Relaxed surfaces of In3Ag3Mg (R3m)

Miller indices refer to the conventional cell with roughly a = 4.7 Å, c = 22.8 Å. A slab's termination, or an adsorbate's site, needn't be the most stable one. Unless it was free, the lattice is the bulk crystal's, which may come from another functional.

A (0001) slab (6 Ag, 6 In and 2 Mg atoms), relaxed in r2SCAN with the first 6 atoms held:
14
Lattice="4.7179 0 0 -2.359 4.0858 0 0 0 28.0335" pbc="T T F"
In 2.359 1.362 11.141
Ag 0 2.724 12.042
In 0 0 13.146
In 0 2.724 14.888
Ag 0 0 15.96
Mg 2.359 1.362 16.754
In 0 0 7.255
Ag 2.359 1.362 8.187
Mg 0 2.724 9.017
Ag 0 0 10.249
Ag 0 2.724 17.672
In 0 0 18.885
Ag 2.359 1.362 19.701
In 0 2.724 20.855

A (01-18) slab (15 Ag, 15 In and 5 Mg atoms), relaxed in r2SCAN with the first 7 atoms held:
35
Lattice="4.7179 0 0 0 13.3347 0 0 0 24.0151" pbc="T T F"
Mg 2.359 6.591 11.911
Ag 0 8.284 11.948
In 2.359 3.29 11.957
Ag 0 5.021 12.048
In 2.359 10.013 12.036
Ag 0 11.645 11.987
In 2.359 0.06 12.104
In 2.359 3.28 6.989
In 2.359 10.013 7.149
Ag 0 11.665 7.158
Mg 2.359 13.32 7.173
Ag 0 1.748 7.38
Ag 0 4.844 7.384
In 2.359 6.683 7.38
Mg 0 9.929 9.414
In 0 13.267 9.539
Ag 2.359 1.636 9.61
In 0 6.632 9.575
Ag 2.359 8.38 9.687
Ag 2.359 11.622 9.721
In 0 3.337 9.842
In 0 0.058 14.234
Ag 2.359 4.933 14.244
Mg 0 3.305 14.301
Ag 2.359 8.274 14.324
Ag 2.359 1.742 14.425
In 0 6.634 14.487
In 0 10.003 14.475
Ag 0 1.632 16.604
In 2.359 10.144 16.573
Ag 0 11.886 16.645
Ag 0 4.841 16.72
Mg 2.359 0.071 16.831
In 2.359 3.281 16.903
In 2.359 6.695 16.895

A (01-15) slab (12 Ag, 12 In and 4 Mg atoms), relaxed in r2SCAN with the first 12 atoms held:
28
Lattice="4.7179 0 0 2.359 10.2701 0 0 0 25.7502" pbc="T T F"
Ag 2.359 10.244 10.546
In 4.718 8.666 10.968
Ag 2.359 6.963 11.279
Mg 4.718 5.307 11.631
Ag 2.359 3.81 12.125
In 4.718 2.104 12.433
In 2.359 9.264 13.317
Ag 4.718 7.535 13.605
In 2.359 5.957 14.026
Ag 4.718 4.254 14.337
Mg 2.359 2.598 14.69
Ag 4.718 1.101 15.183
In 4.729 0.844 7.589
In 4.724 4.085 7.569
Ag 2.368 2.423 7.696
Ag 4.729 9.704 8.308
Mg 2.369 8.085 8.485
Ag 4.729 6.604 8.968
In 2.367 4.891 9.325
In 2.358 1.64 10.384
In 4.72 9.723 15.354
In 4.701 6.329 16.447
Ag 2.339 4.662 16.797
Ag 2.339 1.538 17.325
In 4.697 3.161 17.273
Mg 4.697 0.123 17.955
Ag 4.697 8.893 18.006
In 2.341 7.286 18.103
